Relaxed surfaces of VYO4 (I41/a)

Miller indices refer to the conventional cell with roughly a = 5.0 Å, c = 11.2 Å. A slab's termination, or an adsorbate's site, needn't be the most stable one. Unless it was free, the lattice is the bulk crystal's, which may come from another functional.

A (001) slab (16 O, 4 V and 4 Y atoms), relaxed in r2SCAN+U:
24
Lattice="5.0296 0 0 0 5.0296 0 0 0 25.5025" pbc="T T F"
O 3.87 2.918 7.666
O 1.16 4.626 7.666
Y 2.515 1.257 8.645
V 0 3.772 8.552
O 4.205 0.029 9.436
O 0.824 2.486 9.436
O 1.745 0.021 10.466
O 3.284 2.494 10.466
Y 0 1.257 11.331
V 2.515 3.772 11.345
O 1.25 3.042 12.248
O 3.779 4.503 12.248
O 1.25 0.527 13.255
O 3.779 1.988 13.255
V 2.515 1.257 14.158
Y 0 3.772 14.172
O 1.745 2.535 15.037
O 3.284 5.009 15.037
O 4.205 2.543 16.067
O 0.824 5.001 16.067
Y 2.515 3.772 16.858
V 0 1.257 16.951
O 3.87 0.403 17.836
O 1.16 2.111 17.836

A (114) slab (40 O, 10 V and 10 Y atoms), relaxed in r2SCAN+U:
60
Lattice="7.1129 0 0 3.5564 9.0527 0 0 0 28.3691" pbc="T T F"
O 7.687 7.749 7.963
V 6.561 7.677 9.21
O 4.936 8.535 9.244
O 3.204 1.674 9.348
Y 9.676 7.922 9.294
O 6.291 6.066 9.562
O 6.108 1.119 9.653
O 2.783 5.742 9.811
O 4.904 3.559 10.247
Y 1.161 1.569 10.294
V 4.596 1.926 10.273
O 7.738 8.201 10.397
V 2.56 5.082 11.347
O 2.108 3.403 11.37
Y 6.086 5.013 11.535
O 10.202 7.952 11.549
O 4.141 1.413 11.892
O 6.687 2.751 12.034
O 8.278 5.888 11.956
O 5.824 7.279 12.092
O 1.384 0.735 12.313
O 3.978 5.261 12.354
V 4.448 8.136 12.578
Y 8.007 8.186 12.585
Y 2.726 2.304 13.541
V 6.268 2.23 13.599
O 5.92 0.539 13.756
O 6.515 5.128 13.85
O 4.843 3.105 14.072
O 4.048 7.533 14.143
O 3.065 0.065 14.226
O 2.27 4.493 14.297
O 7.711 2.47 14.519
O 8.306 7.059 14.613
Y 4.387 5.293 14.828
V 7.958 5.367 14.77
V 6.221 8.514 15.791
Y 9.775 8.464 15.784
O 3.135 2.336 16.015
O 5.729 6.862 16.056
O 1.289 0.319 16.277
O 7.538 4.847 16.335
O 5.948 1.71 16.413
O 2.972 6.185 16.477
Y 1.027 2.584 16.834
O 7.58 8.698 16.82
V 4.552 2.516 17.023
O 5.005 4.195 16.999
O 10.044 8.45 17.972
O 2.209 4.038 18.122
V 2.517 5.672 18.096
Y 5.952 6.029 18.075
O 4.33 1.856 18.558
O 8.117 6.478 18.716
O 0.822 1.532 18.808
O 3.909 5.924 19.021
O 5.733 8.115 19.125
Y 8.106 8.728 19.075
V 4.108 8.973 19.159
O 10.095 8.901 20.406

A (213) slab (48 O, 12 V and 12 Y atoms), relaxed in r2SCAN+U:
72
Lattice="6.6337 0 0 1.9067 11.0837 0 0 0 27.753" pbc="T T F"
O 7.905 7.687 6.651
O 6.864 10.001 7.854
V 7.754 8.486 8.014
O 2.669 9.118 8.636
O 6.107 3.71 8.68
O 2.065 0.485 9.032
Y 4.959 9.527 8.991
O 4.588 1.503 9.136
O 6.564 7.74 9.136
Y 6.397 0.13 9.341
O 2.611 3.378 9.364
V 3.062 1.793 9.725
V 6.349 3.525 10.235
O 6.938 1.892 10.641
O 6.385 10.364 10.572
O 7.34 4.924 10.742
Y 2.92 5.004 10.868
O 4.591 8.373 10.914
O 2.151 7.23 11.036
O 4.838 3.801 11.108
Y 6.488 6.959 11.245
O 2.568 10.165 11.245
O 3.045 1.679 11.494
V 3.057 8.562 11.677
O 4.491 6.173 12.331
V 6.411 10.299 12.277
Y 1.193 0.97 12.622
O 7.025 8.706 12.605
O 5.485 0.544 12.761
O 2.664 4.175 12.903
O 4.877 10.472 13.017
Y 4.487 2.647 13.087
O 6.832 3.046 13.124
O 7.253 5.946 13.288
O 3.061 8.489 13.385
V 1.136 4.361 13.709
V 4.505 6.08 14.044
O 2.58 1.952 14.368
O 5.022 4.495 14.465
O 5.443 7.395 14.629
Y 7.788 7.795 14.666
O 2.67 11.053 14.736
O 2.977 6.266 14.85
O 6.79 9.897 14.992
O 5.25 1.736 15.148
Y 4.448 9.471 15.131
O 1.149 4.268 15.422
V 5.863 0.142 15.476
V 2.584 1.88 16.076
O 2.596 8.762 16.259
O 3.073 0.276 16.508
Y 5.787 3.483 16.508
O 7.437 6.64 16.645
O 3.49 3.211 16.717
O 1.05 2.068 16.839
Y 2.721 5.437 16.885
O 4.935 5.517 17.01
O 5.337 8.55 17.112
O 5.89 0.077 17.181
V 5.926 6.916 17.517
V 2.579 8.648 18.027
O 3.029 7.064 18.389
Y 5.878 10.311 18.412
O 5.711 2.701 18.617
O 7.687 8.938 18.617
O 3.575 9.956 18.721
Y 0.682 0.914 18.762
O 2.971 1.324 19.117
O 6.167 6.731 19.073
V 4.521 1.955 19.739
O 5.41 0.44 19.899
O 4.37 2.754 21.102

A (112) slab (32 O, 8 V and 8 Y atoms), relaxed in r2SCAN+U:
48
Lattice="6.6337 0 0 0 7.1129 0 0 0 27.6649" pbc="T T F"
O 1.376 0.683 7.724
O 4.583 0.483 8.511
O 6.55 5.634 8.682
O 4.006 4.727 8.956
V 1.635 0.954 9.267
O 2.602 2.453 9.33
V 5.04 6.148 9.252
Y 4.828 2.563 9.458
Y 1.737 4.587 9.489
O 0.122 1.422 10.027
O 2.263 6.62 10.117
O 6.367 3.986 10.686
O 5.017 6.532 10.974
O 2.552 4.112 11.546
O 4.548 2.241 11.639
O 2.094 1.271 12.158
Y 6.417 0.865 12.276
V 6.372 4.437 12.343
Y 3.119 6.256 12.3
V 3.044 2.675 12.371
O 0.735 5.844 12.461
O 4.851 4.806 13.072
O 0.311 3.027 13.157
O 4.503 0.522 13.622
O 3.044 3.034 14.043
O 0.603 0.53 14.508
O 2.697 5.863 14.593
O 0.178 4.825 15.204
V 4.504 0.881 15.293
V 1.176 6.232 15.322
Y 1.131 2.692 15.389
Y 4.429 4.414 15.365
O 5.454 2.285 15.507
O 2.999 1.315 16.026
O 4.995 6.558 16.119
O 2.53 4.138 16.691
O 1.181 6.683 16.979
O 5.285 4.049 17.548
O 0.792 2.135 17.638
Y 2.72 0.993 18.207
Y 5.811 6.083 18.176
O 4.945 1.103 18.335
V 5.912 2.603 18.398
V 2.508 4.521 18.413
O 3.541 5.942 18.709
O 0.998 5.035 18.983
O 2.964 3.073 19.154
O 6.172 2.874 19.941
